Relaxed surfaces of TiSnO4 (Cmmm)

Miller indices refer to the conventional cell with roughly a = 6.7 Å, b = 6.7 Å, c = 3.1 Å. A slab's termination, or an adsorbate's site, needn't be the most stable one. Unless it was free, the lattice is the bulk crystal's, which may come from another functional.

A (010) slab (20 O, 5 Sn and 5 Ti atoms), relaxed in r2SCAN with the first 16 atoms held:
30
Lattice="3.0713 0 0 0 6.6187 0 0 0 30.4724" pbc="T T F"
Sn 1.536 0 11.914
O 0 1.344 11.914
Ti 0 3.309 11.914
O 0 5.274 11.914
O 1.536 3.309 13.157
O 1.536 0 13.993
Ti 0 0 15.236
O 0 1.965 15.236
Sn 1.536 3.309 15.236
O 0 4.654 15.236
O 1.536 0 16.479
O 1.536 3.309 17.315
Sn 1.536 0 18.558
O 0 1.344 18.558
Ti 0 3.309 18.558
O 0 5.274 18.558
O 1.536 0 7.409
Ti 0 0 8.441
O 0 2.035 8.362
O 0 4.584 8.362
Sn 1.536 3.309 8.668
O 1.536 0 9.862
O 1.536 3.309 10.66
O 1.536 3.309 19.812
O 1.536 0 20.61
Sn 1.536 3.309 21.804
Ti 0 0 22.031
O 0 2.035 22.111
O 0 4.584 22.111
O 1.536 0 23.063

A (130) slab (20 O, 5 Sn and 5 Ti atoms), relaxed in r2SCAN with the first 12 atoms held:
30
Lattice="3.0713 0 0 0 10.469 0 0 0 25.7554" pbc="T T F"
O 0 2.329 11.252
O 1.536 7.99 11.55
Sn 1.536 1.054 11.679
O 1.536 4.587 11.807
O 0 10.248 12.105
Ti 0 8.385 12.729
O 0 6.521 13.352
O 1.536 1.714 13.65
Sn 1.536 5.246 13.779
O 1.536 8.779 13.907
O 0 3.971 14.205
Ti 0 2.108 14.829
O 1.536 10.409 7.412
Ti 0 10.37 8.466
O 0 8.502 8.909
O 1.536 3.808 9.489
O 1.536 0.367 9.748
O 0 6.073 9.704
Sn 1.536 7.325 9.675
Ti 0 4.081 10.515
O 0 0.227 15.581
O 1.536 5.928 15.697
Sn 1.536 9.369 15.839
O 1.536 2.446 16.005
O 0 8.303 16.533
Ti 0 6.238 17.094
O 0 4.379 17.706
Sn 1.536 3.013 17.982
O 1.536 6.628 18.047
O 0 1.952 18.646

A (100) slab (20 O, 5 Sn and 5 Ti atoms), relaxed in r2SCAN with the first 16 atoms held:
30
Lattice="3.0713 0 0 0 6.6434 0 0 0 30.6264" pbc="T T F"
Ti 0 0 12.004
O 1.536 1.243 12.004
Sn 1.536 3.322 12.004
O 1.536 5.401 12.004
O 0 3.322 13.348
O 0 0 13.969
Sn 1.536 0 15.313
O 1.536 2.079 15.313
Ti 0 3.322 15.313
O 1.536 4.564 15.313
O 0 0 16.658
O 0 3.322 17.278
Ti 0 0 18.623
O 1.536 1.243 18.623
Sn 1.536 3.322 18.623
O 1.536 5.401 18.623
O 0 0 7.355
Sn 1.536 0 8.565
O 1.536 2.137 8.597
O 1.536 4.507 8.597
Ti 0 3.322 8.809
O 0 0 10.068
O 0 3.322 10.646
O 0 3.322 19.98
O 0 0 20.559
Ti 0 3.322 21.818
O 1.536 2.137 22.03
O 1.536 4.507 22.03
Sn 1.536 0 22.061
O 0 0 23.271
